Relaxed crystal structures

PbF3 (R-3), relaxed in PBEsol:
{"group": "R-3", "cell": {"a": 6.159, "c": 15.577}, "sites": [["Pb", "3a", 0, 0, 0], ["Pb", "3b", 0, 0, 0.5], ["F", "18f", 0.0789, 0.3079, 0.5775]]}

BaPoF6 (R-3), relaxed in r2SCAN:
{"group": "R-3", "cell": {"a": 7.457, "c": 7.687}, "sites": [["Po", "3a", 0, 0, 0], ["Ba", "3b", 0, 0, 0.5], ["F", "18f", 0.1869, 0.2404, 0.1827]]}

CdPoF6 (R-3), relaxed in r2SCAN:
{"group": "R-3", "cell": {"a": 5.478, "c": 15.636}, "sites": [["Cd", "3a", 0, 0, 0], ["Po", "3b", 0, 0, 0.5], ["F", "18f", 0.0262, 0.3289, 0.5807]]}

RbCuF6 (R-3), relaxed in r2SCAN:
{"group": "R-3", "cell": {"a": 7.425, "c": 7.352}, "sites": [["Cu", "3a", 0, 0, 0], ["Rb", "3b", 0, 0, 0.5], ["F", "18f", 0.1603, 0.2135, 0.1398]]}

BaPtS6 (R-3), relaxed in r2SCAN:
{"group": "R-3", "cell": {"a": 8.355, "c": 8.698}, "sites": [["Pt", "3a", 0, 0, 0], ["Ba", "3b", 0, 0, 0.5], ["S", "18f", 0.2305, 0.2018, 0.178]]}

LaIrS6 (R-3), relaxed in PBEsol:
{"group": "R-3", "cell": {"a": 7.969, "c": 8.282}, "sites": [["Ir", "3a", 0, 0, 0], ["La", "3b", 0, 0, 0.5], ["S", "18f", 0.2266, 0.2048, 0.1873]]}

LaIrS6 (R-3), relaxed in r2SCAN:
{"group": "R-3", "cell": {"a": 8.184, "c": 8.291}, "sites": [["Ir", "3a", 0, 0, 0], ["La", "3b", 0, 0, 0.5], ["S", "18f", 0.2269, 0.1997, 0.1865]]}

ZnPoF6 (R-3), relaxed in r2SCAN:
{"group": "R-3", "cell": {"a": 5.302, "c": 14.598}, "sites": [["Zn", "3a", 0, 0, 0], ["Po", "3b", 0, 0, 0.5], ["F", "18f", 0.0377, 0.347, 0.5855]]}

MgPoF6 (R-3), relaxed in PBEsol:
{"group": "R-3", "cell": {"a": 5.552, "c": 14.337}, "sites": [["Mg", "3a", 0, 0, 0], ["Po", "3b", 0, 0, 0.5], ["F", "18f", 0.078, 0.3471, 0.5862]]}

BaPbF6 (R-3), relaxed in PBEsol:
{"group": "R-3", "cell": {"a": 7.451, "c": 7.495}, "sites": [["Pb", "3a", 0, 0, 0], ["Ba", "3b", 0, 0, 0.5], ["F", "18f", 0.1764, 0.2389, 0.1787]]}
